Relaxed structures: amorphous Mg0.8Si0.2O0.73N0.31 on GaN

The learned potential PET-MAD made the insulator by melting and quenching. DFT then relaxed each cell, the stacks only partly.

A periodic stack with two interfaces, and hydrogen caps where the channel is cut (Ga120H18Mg55N144O56Si14), relaxed in r2SCAN:
407
Lattice="9.5674 5.5237 0 -9.5674 5.5237 0 0 0 48.1548" pbc="T T T"
Ga -4.784 2.782 0.024
Ga -1.581 2.773 0.041
Ga -9.528 5.543 0.04
Ga 1.573 8.331 0.002
Ga 1.585 2.811 0.115
Ga 0.002 5.575 0.104
Ga -6.383 5.573 0.166
N -3.181 1.854 0.638
N -4.78 4.63 0.645
N -1.604 4.616 0.65
N 4.772 4.62 0.584
N 7.982 4.622 0.597
N 1.618 4.652 0.647
N -3.216 7.39 0.593
N 3.201 7.378 0.648
N 0.005 1.87 0.669
N 3.179 1.893 0.7
N -7.959 4.651 0.718
N -0.049 7.41 0.662
Ga -3.187 7.376 2.549
Ga -0.002 1.84 2.614
Ga 3.196 1.854 2.628
Ga -4.777 4.604 2.605
Ga -1.599 4.606 2.601
Ga 1.604 4.618 2.604
Ga 4.779 4.604 2.558
Ga -0.014 7.382 2.582
Ga 3.187 7.363 2.583
Ga 6.378 7.362 2.591
Ga -1.594 10.118 2.558
Ga 1.592 10.127 2.63
N 0 0 3.237
N -4.784 2.762 3.237
N -1.595 2.762 3.237
N 1.595 2.762 3.237
N 4.784 2.762 3.237
N -6.378 5.524 3.237
N -3.189 5.524 3.237
N 0 5.524 3.237
N 3.189 5.524 3.237
N 6.378 5.524 3.237
N -1.595 8.286 3.237
N 1.595 8.286 3.237
Ga 0 0 5.194
Ga -4.784 2.762 5.194
Ga -1.595 2.762 5.194
Ga 1.595 2.762 5.194
Ga 4.784 2.762 5.194
Ga -6.378 5.524 5.194
Ga -3.189 5.524 5.194
Ga 0 5.524 5.194
Ga 3.189 5.524 5.194
Ga 6.378 5.524 5.194
Ga -1.595 8.286 5.194
Ga 1.595 8.286 5.194
N -3.189 1.841 5.835
N 0 1.841 5.835
N 3.189 1.841 5.835
N -7.973 4.603 5.835
N -4.784 4.603 5.835
N -1.595 4.603 5.835
N 1.595 4.603 5.835
N 4.784 4.603 5.835
N 7.973 4.603 5.835
N -3.189 7.365 5.835
N 0 7.365 5.835
N 3.189 7.365 5.835
Ga -3.189 1.841 7.792
Ga 0 1.841 7.792
Ga 3.189 1.841 7.792
Ga -7.973 4.603 7.792
Ga -4.784 4.603 7.792
Ga -1.595 4.603 7.792
Ga 1.595 4.603 7.792
Ga 4.784 4.603 7.792
Ga 7.973 4.603 7.792
Ga -3.189 7.365 7.792
Ga 0 7.365 7.792
Ga 3.189 7.365 7.792
N 0 0 8.432
N -4.784 2.762 8.432
N -1.595 2.762 8.432
N 1.595 2.762 8.432
N 4.784 2.762 8.432
N -6.378 5.524 8.432
N -3.189 5.524 8.432
N 0 5.524 8.432
N 3.189 5.524 8.432
N 6.378 5.524 8.432
N -1.595 8.286 8.432
N 1.595 8.286 8.432
Ga 0 0 10.389
Ga -4.784 2.762 10.389
Ga -1.595 2.762 10.389
Ga 1.595 2.762 10.389
Ga 4.784 2.762 10.389
Ga -6.378 5.524 10.389
Ga -3.189 5.524 10.389
Ga 0 5.524 10.389
Ga 3.189 5.524 10.389
Ga 6.378 5.524 10.389
Ga -1.595 8.286 10.389
Ga 1.595 8.286 10.389
N -3.189 1.841 11.029
N 0 1.841 11.029
N 3.189 1.841 11.029
N -7.973 4.603 11.029
N -4.784 4.603 11.029
N -1.595 4.603 11.029
N 1.595 4.603 11.029
N 4.784 4.603 11.029
N 7.973 4.603 11.029
N -3.189 7.365 11.029
N 0 7.365 11.029
N 3.189 7.365 11.029
H -3.189 1.841 12.049
H 0 1.841 12.049
H 3.189 1.841 12.049
H -7.973 4.603 12.049
H -1.595 4.603 12.049
H 4.784 4.603 12.049
H -3.189 7.365 12.049
H 0 7.365 12.049
H 3.189 7.365 12.049
H -3.189 1.841 16.009
H 0 1.841 16.009
H 3.189 1.841 16.009
H -7.973 4.603 16.009
H -1.595 4.603 16.009
H 4.784 4.603 16.009
H -3.189 7.365 16.009
H 0 7.365 16.009
H 3.189 7.365 16.009
N -3.189 1.841 17.029
N 0 1.841 17.029
N 3.189 1.841 17.029
N -7.973 4.603 17.029
N -4.784 4.603 17.029
N -1.595 4.603 17.029
N 1.595 4.603 17.029
N 4.784 4.603 17.029
N 7.973 4.603 17.029
N -3.189 7.365 17.029
N 0 7.365 17.029
N 3.189 7.365 17.029
Ga 0 0 17.669
Ga -4.784 2.762 17.669
Ga -1.595 2.762 17.669
Ga 1.595 2.762 17.669
Ga 4.784 2.762 17.669
Ga -6.378 5.524 17.669
Ga -3.189 5.524 17.669
Ga 0 5.524 17.669
Ga 3.189 5.524 17.669
Ga 6.378 5.524 17.669
Ga -1.595 8.286 17.669
Ga 1.595 8.286 17.669
N 0 0 19.626
N -4.784 2.762 19.626
N -1.595 2.762 19.626
N 1.595 2.762 19.626
N 4.784 2.762 19.626
N -6.378 5.524 19.626
N -3.189 5.524 19.626
N 0 5.524 19.626
N 3.189 5.524 19.626
N 6.378 5.524 19.626
N -1.595 8.286 19.626
N 1.595 8.286 19.626
Ga -3.189 1.841 20.266
Ga 0 1.841 20.266
Ga 3.189 1.841 20.266
Ga -7.973 4.603 20.266
Ga -4.784 4.603 20.266
Ga -1.595 4.603 20.266
Ga 1.595 4.603 20.266
Ga 4.784 4.603 20.266
Ga 7.973 4.603 20.266
Ga -3.189 7.365 20.266
Ga 0 7.365 20.266
Ga 3.189 7.365 20.266
N -3.189 1.841 22.223
N 0 1.841 22.223
N 3.189 1.841 22.223
N -7.973 4.603 22.223
N -4.784 4.603 22.223
N -1.595 4.603 22.223
N 1.595 4.603 22.223
N 4.784 4.603 22.223
N 7.973 4.603 22.223
N -3.189 7.365 22.223
N 0 7.365 22.223
N 3.189 7.365 22.223
Ga 0 0 22.863
Ga -4.784 2.762 22.863
Ga -1.595 2.762 22.863
Ga 1.595 2.762 22.863
Ga 4.784 2.762 22.863
Ga -6.378 5.524 22.863
Ga -3.189 5.524 22.863
Ga 0 5.524 22.863
Ga 3.189 5.524 22.863
Ga 6.378 5.524 22.863
Ga -1.595 8.286 22.863
Ga 1.595 8.286 22.863
N 0 0 24.82
N -4.784 2.762 24.82
N -1.595 2.762 24.82
N 1.595 2.762 24.82
N 4.784 2.762 24.82
N -6.378 5.524 24.82
N -3.189 5.524 24.82
N 0 5.524 24.82
N 3.189 5.524 24.82
N 6.378 5.524 24.82
N -1.595 8.286 24.82
N 1.595 8.286 24.82
Ga -7.969 4.609 25.439
Ga 4.79 4.593 25.423
Ga -1.586 10.121 25.433
Ga -0.003 1.849 25.506
Ga -3.187 1.853 25.478
Ga -4.791 4.597 25.458
Ga -1.605 4.593 25.482
Ga 1.595 4.593 25.464
Ga -6.378 7.364 25.491
Ga -3.192 7.36 25.476
Ga -0.003 7.361 25.45
Ga 3.193 7.367 25.456
N 4.819 4.569 27.348
N -4.818 4.554 27.389
N -1.627 4.576 27.434
N 1.619 4.571 27.427
N -3.192 7.322 27.427
N 0.008 7.334 27.393
N 3.173 7.337 27.42
N 6.368 7.35 27.427
N -1.571 10.096 27.367
N 1.603 10.119 27.377
N 0.009 1.836 27.474
N -6.364 7.345 27.452
Ga 3.238 5.481 27.945
Ga 6.411 5.5 27.895
Ga -3.245 5.472 28.013
Ga -0.009 5.48 28.009
Ga 1.58 8.282 27.955
Ga 0.008 11.019 28.014
Ga 1.624 2.744 28.134
Ga -6.377 5.502 28.072
Ga -1.589 8.241 28.066
Ga 4.769 8.243 28.125
Ga -4.764 8.268 28.112
Ga -1.623 2.747 28.241
O 0.015 5.468 29.835
O 3.627 5.473 29.816
O 6.5 5.267 29.856
O -3.652 5.4 29.909
N -1.546 8.328 29.94
O 1.561 8.464 29.896
O 1.667 2.785 30.01
N 4.864 2.975 29.986
N -6.454 5.27 30.019
N 4.669 8.322 30.023
N 0.047 10.774 29.974
N -1.631 2.718 30.092
Si -4.923 4.437 30.523
Si 4.926 4.587 30.456
Si -1.482 9.911 30.5
Si 1.599 10.046 30.506
Mg 0.032 1.782 30.656
Mg 0.004 7.192 30.823
Mg 3.012 7.261 30.815
Mg -1.423 4.55 30.916
Mg -3.187 7.261 30.902
Mg -3.228 1.913 30.96
Mg 1.456 4.631 30.964
Mg 3.342 2.23 31.169
O -1.783 6.192 32.004
O -4.73 4.383 32.131
N 4.92 4.947 32.083
N 1.639 6.401 32.065
O 1.657 10.016 32.123
N -1.679 10.057 32.133
O -0.097 4.041 32.442
O 0.626 1.506 32.543
O -4.923 6.959 32.501
O 2.4 3.478 32.629
Si 6.449 5.137 32.841
O 6.683 6.771 32.818
Mg -6.238 5.334 32.993
Mg 0.027 10.741 33.032
Si 0.917 2.978 33.153
Mg 3.115 5.385 33.153
Mg -3.308 5.536 33.198
Mg -0.068 5.976 33.274
Mg -4.405 8.159 34.012
O 6.295 4.401 34.287
O -3.022 4.009 34.396
Mg -2.913 2.083 34.507
O -3.083 6.817 34.674
O 0.788 3.008 34.78
O -6.382 4.919 34.874
O -0.149 10.685 34.948
O 3.078 5.434 35.135
Mg -4.821 3.814 35.251
N -0.421 6.072 35.285
O 4.934 7.396 35.371
Mg -1.373 4.126 35.495
Mg -1.775 9.808 35.524
O 4 2.598 35.558
Mg 2.435 3.651 35.775
Si -1.889 6.804 35.8
Mg 0.107 1.417 35.873
Mg 1.471 10.014 35.874
O -1.704 2.134 36.054
Si 4.13 6.214 36.196
Mg -6.001 6.413 36.43
Mg 1.263 6.251 36.559
N -2.037 8.233 36.687
Mg 5.425 3.195 36.858
O -2.319 5.439 36.937
O -7.908 6.266 36.861
O -4.806 4.385 37.111
N 5.239 5.306 37.123
O 3.027 7.071 37.115
O 1.671 4.371 37.377
Mg 6.494 7.124 37.549
O 0.914 9.034 37.509
Si -3.785 5.486 37.78
N -4.565 6.937 38.016
Mg -0.655 8.057 38.136
Mg 3.682 8.585 38.301
Mg -8.193 5.236 38.489
O 0.254 6.088 38.639
O -1.806 2.482 38.847
Mg -1.301 4.595 38.757
Si 1.302 4.677 38.933
Mg 4.461 5.559 39.08
O -3.251 4.851 39.203
O 5.115 7.459 39.152
Mg -3.688 7.879 39.582
N 0.331 3.555 39.71
O 2.521 5.465 39.711
N -6.728 4.249 39.751
O -1.693 8.245 39.846
N -0.112 0.387 39.85
Si -0.555 2.065 39.896
Mg 1.534 7.176 39.969
O 5.561 4.257 40.088
Mg 7.546 4.781 40.087
Mg -3.218 3.038 40.185
Mg -5.042 5.297 40.246
Mg 1.207 9.931 40.898
O -4.424 7.004 41.299
O -1.44 2.099 41.363
N 0.488 7.969 41.491
Si -1.231 8.209 41.536
N -3.604 4.404 41.827
Mg 5.553 3.584 42.003
N -1.859 9.755 42.061
Si -3.454 6.046 42.35
N -1.939 6.834 42.34
Mg -0.48 0.346 42.361
O -8.331 5.043 42.709
Mg -2 3.265 42.825
Mg -4.835 3.233 42.899
Mg -0.178 5.971 42.865
Mg -6.546 5.681 43.205
Mg 6.617 5.763 43.224
Mg 1.546 8.505 43.197
O -3.483 2.114 43.637
O 5.128 4.599 43.565
O -4.251 6.16 43.828
O -0.671 4.281 43.871
N -6.292 3.802 44.103
O 1.172 6.677 44.106
O -1.24 0.747 44.156
O 2.432 1.617 44.31
Mg 0.005 1.814 45.327
Mg 1.504 5.061 45.273
Mg -3.353 7.288 45.345
Mg 4.781 4.595 45.442
Mg -4.841 4.678 45.429
Mg -3.098 1.884 45.548
Mg 3.181 7.641 45.487
Mg -1.487 4.607 45.628
Mg -7.801 4.681 45.581
Mg 8.108 4.761 45.555
Mg 0.053 7.41 45.688
Si 3.035 1.925 45.769
N -1.72 8.317 46.045
N 4.49 2.689 46.156
O 3.206 5.633 46.16
O 0.178 0.11 46.343
O -4.671 2.832 46.326
O -1.502 2.766 46.321
O -3.177 5.446 46.264
O 6.364 5.571 46.261
O 1.678 2.762 46.362
O 0.01 5.536 46.415
O -6.377 5.853 46.406
N 1.595 8.427 46.351
Ga -1.628 8.303 47.945
Ga 4.754 2.77 48.071
Ga -3.187 5.548 48.145
Ga 6.381 5.534 48.146
Ga 3.19 5.576 48.08

A periodic stack with two interfaces, and hydrogen caps where the channel is cut (Ga120H18Mg55N144O56Si14), relaxed in r2SCAN:
407
Lattice="9.5674 5.5237 0 -9.5674 5.5237 0 0 0 48.2609" pbc="T T T"
Ga -6.357 5.51 0.003
Ga 4.761 8.285 0.029
Ga -3.231 5.481 0.09
Ga 6.388 5.458 0.076
Ga 1.587 2.79 0.376
N -1.569 10.017 0.525
N -3.135 1.822 0.571
N 3.203 1.866 0.641
N -7.974 4.614 0.62
N -1.591 4.61 0.648
N 1.535 4.66 0.559
N -3.213 7.351 0.609
N 3.153 7.353 0.606
N 0.003 1.82 0.659
N -4.799 4.582 0.75
N 4.761 4.595 0.664
N 0.067 7.413 0.782
Ga -1.583 10.101 2.543
Ga -3.181 1.848 2.552
Ga -0.026 1.826 2.623
Ga -4.786 4.596 2.638
Ga -1.591 4.599 2.582
Ga 1.586 4.648 2.594
Ga 4.776 4.606 2.596
Ga -6.355 7.353 2.628
Ga -3.186 7.368 2.583
Ga 0.014 7.38 2.649
Ga 3.175 7.37 2.554
Ga 1.593 10.117 2.562
N 0 0 3.237
N -4.784 2.762 3.237
N -1.595 2.762 3.237
N 1.595 2.762 3.237
N 4.784 2.762 3.237
N -6.378 5.524 3.237
N -3.189 5.524 3.237
N 0 5.524 3.237
N 3.189 5.524 3.237
N 6.378 5.524 3.237
N -1.595 8.286 3.237
N 1.595 8.286 3.237
Ga 0 0 5.194
Ga -4.784 2.762 5.194
Ga -1.595 2.762 5.194
Ga 1.595 2.762 5.194
Ga 4.784 2.762 5.194
Ga -6.378 5.524 5.194
Ga -3.189 5.524 5.194
Ga 0 5.524 5.194
Ga 3.189 5.524 5.194
Ga 6.378 5.524 5.194
Ga -1.595 8.286 5.194
Ga 1.595 8.286 5.194
N -3.189 1.841 5.835
N 0 1.841 5.835
N 3.189 1.841 5.835
N -7.973 4.603 5.835
N -4.784 4.603 5.835
N -1.595 4.603 5.835
N 1.595 4.603 5.835
N 4.784 4.603 5.835
N 7.973 4.603 5.835
N -3.189 7.365 5.835
N 0 7.365 5.835
N 3.189 7.365 5.835
Ga -3.189 1.841 7.792
Ga 0 1.841 7.792
Ga 3.189 1.841 7.792
Ga -7.973 4.603 7.792
Ga -4.784 4.603 7.792
Ga -1.595 4.603 7.792
Ga 1.595 4.603 7.792
Ga 4.784 4.603 7.792
Ga 7.973 4.603 7.792
Ga -3.189 7.365 7.792
Ga 0 7.365 7.792
Ga 3.189 7.365 7.792
N 0 0 8.432
N -4.784 2.762 8.432
N -1.595 2.762 8.432
N 1.595 2.762 8.432
N 4.784 2.762 8.432
N -6.378 5.524 8.432
N -3.189 5.524 8.432
N 0 5.524 8.432
N 3.189 5.524 8.432
N 6.378 5.524 8.432
N -1.595 8.286 8.432
N 1.595 8.286 8.432
Ga 0 0 10.389
Ga -4.784 2.762 10.389
Ga -1.595 2.762 10.389
Ga 1.595 2.762 10.389
Ga 4.784 2.762 10.389
Ga -6.378 5.524 10.389
Ga -3.189 5.524 10.389
Ga 0 5.524 10.389
Ga 3.189 5.524 10.389
Ga 6.378 5.524 10.389
Ga -1.595 8.286 10.389
Ga 1.595 8.286 10.389
N -3.189 1.841 11.029
N 0 1.841 11.029
N 3.189 1.841 11.029
N -7.973 4.603 11.029
N -4.784 4.603 11.029
N -1.595 4.603 11.029
N 1.595 4.603 11.029
N 4.784 4.603 11.029
N 7.973 4.603 11.029
N -3.189 7.365 11.029
N 0 7.365 11.029
N 3.189 7.365 11.029
H -3.189 1.841 12.049
H 0 1.841 12.049
H 3.189 1.841 12.049
H -7.973 4.603 12.049
H -1.595 4.603 12.049
H 4.784 4.603 12.049
H -3.189 7.365 12.049
H 0 7.365 12.049
H 3.189 7.365 12.049
H -3.189 1.841 16.009
H 0 1.841 16.009
H 3.189 1.841 16.009
H -7.973 4.603 16.009
H -1.595 4.603 16.009
H 4.784 4.603 16.009
H -3.189 7.365 16.009
H 0 7.365 16.009
H 3.189 7.365 16.009
N -3.189 1.841 17.029
N 0 1.841 17.029
N 3.189 1.841 17.029
N -7.973 4.603 17.029
N -4.784 4.603 17.029
N -1.595 4.603 17.029
N 1.595 4.603 17.029
N 4.784 4.603 17.029
N 7.973 4.603 17.029
N -3.189 7.365 17.029
N 0 7.365 17.029
N 3.189 7.365 17.029
Ga 0 0 17.669
Ga -4.784 2.762 17.669
Ga -1.595 2.762 17.669
Ga 1.595 2.762 17.669
Ga 4.784 2.762 17.669
Ga -6.378 5.524 17.669
Ga -3.189 5.524 17.669
Ga 0 5.524 17.669
Ga 3.189 5.524 17.669
Ga 6.378 5.524 17.669
Ga -1.595 8.286 17.669
Ga 1.595 8.286 17.669
N 0 0 19.626
N -4.784 2.762 19.626
N -1.595 2.762 19.626
N 1.595 2.762 19.626
N 4.784 2.762 19.626
N -6.378 5.524 19.626
N -3.189 5.524 19.626
N 0 5.524 19.626
N 3.189 5.524 19.626
N 6.378 5.524 19.626
N -1.595 8.286 19.626
N 1.595 8.286 19.626
Ga -3.189 1.841 20.266
Ga 0 1.841 20.266
Ga 3.189 1.841 20.266
Ga -7.973 4.603 20.266
Ga -4.784 4.603 20.266
Ga -1.595 4.603 20.266
Ga 1.595 4.603 20.266
Ga 4.784 4.603 20.266
Ga 7.973 4.603 20.266
Ga -3.189 7.365 20.266
Ga 0 7.365 20.266
Ga 3.189 7.365 20.266
N -3.189 1.841 22.223
N 0 1.841 22.223
N 3.189 1.841 22.223
N -7.973 4.603 22.223
N -4.784 4.603 22.223
N -1.595 4.603 22.223
N 1.595 4.603 22.223
N 4.784 4.603 22.223
N 7.973 4.603 22.223
N -3.189 7.365 22.223
N 0 7.365 22.223
N 3.189 7.365 22.223
Ga 0 0 22.863
Ga -4.784 2.762 22.863
Ga -1.595 2.762 22.863
Ga 1.595 2.762 22.863
Ga 4.784 2.762 22.863
Ga -6.378 5.524 22.863
Ga -3.189 5.524 22.863
Ga 0 5.524 22.863
Ga 3.189 5.524 22.863
Ga 6.378 5.524 22.863
Ga -1.595 8.286 22.863
Ga 1.595 8.286 22.863
N 0 0 24.82
N -4.784 2.762 24.82
N -1.595 2.762 24.82
N 1.595 2.762 24.82
N 4.784 2.762 24.82
N -6.378 5.524 24.82
N -3.189 5.524 24.82
N 0 5.524 24.82
N 3.189 5.524 24.82
N 6.378 5.524 24.82
N -1.595 8.286 24.82
N 1.595 8.286 24.82
Ga -7.966 4.599 25.448
Ga 4.792 4.594 25.44
Ga 3.187 7.386 25.45
Ga 3.18 1.848 25.498
Ga -3.183 1.853 25.47
Ga 0.008 1.857 25.502
Ga -4.769 4.607 25.484
Ga -1.604 4.596 25.48
Ga 1.583 4.584 25.464
Ga -3.191 7.357 25.487
Ga -0.009 7.372 25.461
Ga -1.599 10.121 25.452
N -3.206 1.861 27.401
N 0.047 1.851 27.439
N -4.753 4.593 27.426
N -1.582 4.587 27.393
N 4.768 4.61 27.418
N 7.94 4.6 27.393
N -3.211 7.367 27.425
N -0.041 7.385 27.399
N 3.166 7.391 27.439
N 1.62 10.093 27.377
N 3.182 1.852 27.453
N 1.605 4.592 27.454
Ga 3.182 5.552 27.83
Ga 0.014 11.027 27.93
Ga -6.358 5.506 27.99
Ga -0.023 5.534 27.978
Ga 6.366 5.566 28.004
Ga -4.778 2.767 28.055
Ga -4.787 8.282 28.078
Ga -1.644 8.288 28.064
Ga 1.536 8.279 28.099
Ga -1.583 2.752 28.165
Ga -3.137 5.515 28.196
Ga 1.617 2.757 28.301
O 0.028 10.821 29.748
O -6.343 5.433 29.847
O 6.279 5.544 29.845
O 0.083 5.623 29.821
O 4.758 2.878 29.942
O 1.356 8.259 29.925
N -1.509 2.659 29.998
N -3.033 5.553 30.042
O -1.726 8.346 29.966
O 4.694 8.258 29.954
N 1.72 2.818 30.236
Mg 7.884 4.684 30.541
Mg 0.055 1.55 30.556
Mg -1.388 4.524 30.578
Mg -0.202 7.343 30.646
Mg 1.667 10.031 30.607
Mg -4.697 4.732 30.736
Mg 1.574 4.782 30.716
O 3.235 6.005 30.658
Mg -6.226 7.21 30.702
Mg 4.89 4.658 30.873
Mg -3.332 7.378 30.879
Mg -2.892 1.672 30.966
Si 3.915 7.47 31.221
O 3.179 8.804 31.991
O 0.175 4.429 32.243
N 8.064 5.943 32.164
N -8.248 5.99 32.209
N -4.833 6.345 32.334
O 6.03 3.78 32.372
N 5.1 7.03 32.35
O -1.051 6.847 32.518
Mg 1.144 2.641 32.819
Mg -6.496 5.328 32.93
Si -0.11 10.962 32.905
Si -0.445 5.506 33.338
Mg 6.278 5.647 33.295
Mg -4.763 8.176 33.476
Mg -1.768 8.482 33.651
Mg -3.383 5.856 33.751
Mg 4.151 8.21 33.822
O 2.876 2.898 33.94
O -1.764 4.761 34.052
N -0.289 9.911 34.224
O 0.683 5.922 34.361
O -6.243 4.434 34.591
O -3.224 7.594 34.644
N 0.4 2.188 34.764
O -2.374 1.386 35.016
O 5.133 5.302 34.998
Mg -1.333 3.161 35.204
Si 1.955 2.563 35.266
Mg -0.668 0.548 35.367
O 4.864 7.935 35.634
Si 5.79 6.575 35.811
Si -6.035 5.23 35.976
O -6.861 6.715 36.008
Mg 0.677 9.362 35.979
Mg 1.118 6.025 36.153
O -4.476 5.487 36.316
O 2.017 3.797 36.352
Mg 3.915 4.644 36.502
Mg -3.577 7.316 36.539
O 0.03 7.715 36.653
O 2.825 6.352 37.021
O -6.979 4.449 37.087
O -0.2 10.906 37.14
O -1.412 3.224 37.28
O 4.984 3.222 37.452
Mg -3.02 4.494 37.493
O -2.104 6.288 37.503
N 5.881 6.292 37.464
Mg -8.069 6.207 37.649
Mg 4.324 7.669 37.608
Mg -1.788 1.328 38.035
Mg 0.592 3.698 37.998
Si -0.69 7.045 37.97
N 0.524 5.804 38.418
Mg 6.086 4.569 38.502
Si 2.267 6.204 38.622
O -4.452 3.859 38.813
N 1.53 2.222 38.969
Mg 3.696 2.898 38.995
Mg -6.625 4.003 39.033
O 2.959 4.792 39.104
Mg -0.343 9.92 39.058
N -0.989 8.015 39.328
N 3.058 7.499 39.413
O 7.711 5.505 39.483
O -8.128 5.111 39.613
O -5.919 6.471 39.844
O 5.349 3.786 40.22
Mg -4.327 5.395 40.18
Si -7.582 6.627 40.154
Mg -0.76 6.107 40.364
Mg 4.807 8.099 40.466
Mg -2.628 8.113 40.566
Mg 3.965 5.31 40.685
O -2.711 6.18 40.941
Mg 6.905 5.307 41.188
O 5.409 6.493 41.373
O -4.74 4.162 41.629
N 1.591 1.5 41.744
O 0.264 5.244 41.736
Mg 1.519 3.59 41.954
O 3.283 4.301 42.185
O -2.445 9.237 42.252
Mg 5.03 3.412 42.59
Mg -3.466 5.407 42.826
Mg -5.881 3.797 43.119
Si -8.203 6.299 43.222
Mg 1.363 8.05 43.193
Si -0.214 5.304 43.335
Mg 5.069 6.565 43.288
O -7.866 4.634 43.44
N -1.734 4.65 43.647
O -4.004 7.286 43.559
N 3.192 7.353 43.591
Mg -2.129 7.984 43.696
O -0.187 1.083 43.781
Mg -1.533 2.654 43.795
O 0.978 4.29 43.947
Mg 2.784 5.188 43.937
N -0.147 6.965 43.947
O 4.863 4.676 44.219
O 6.766 6.799 44.157
O -4.77 4.768 44.34
O 2.196 1.502 44.462
Mg 8.109 5.362 44.967
Mg -5.395 6.947 44.98
O -1.245 8.926 45.236
Mg 0.498 2.044 45.506
Mg -7.879 4.764 45.614
Mg 3.118 7.406 45.649
Si -0.178 7.672 45.581
Mg -1.731 4.9 45.693
Si 4.801 4.621 45.843
Mg -3.144 1.897 45.95
Si -4.831 4.514 45.951
N -1.294 2.899 46.213
N 1.321 8.3 46.216
N 3.378 5.438 46.259
O 0.133 0.233 46.356
N -4.823 2.881 46.402
O 4.792 3.027 46.353
O 6.213 5.381 46.431
N -6.147 5.473 46.425
O -3.459 5.27 46.516
N -0.948 6.614 46.712
Ga -1.499 2.811 48.101
Ga 3.184 5.527 48.134
Ga 4.791 2.778 48.238
Ga -0.093 5.673 48.224
Ga -1.533 8.053 48.184
Ga 1.551 8.301 48.158
Ga 0.01 11.03 48.191
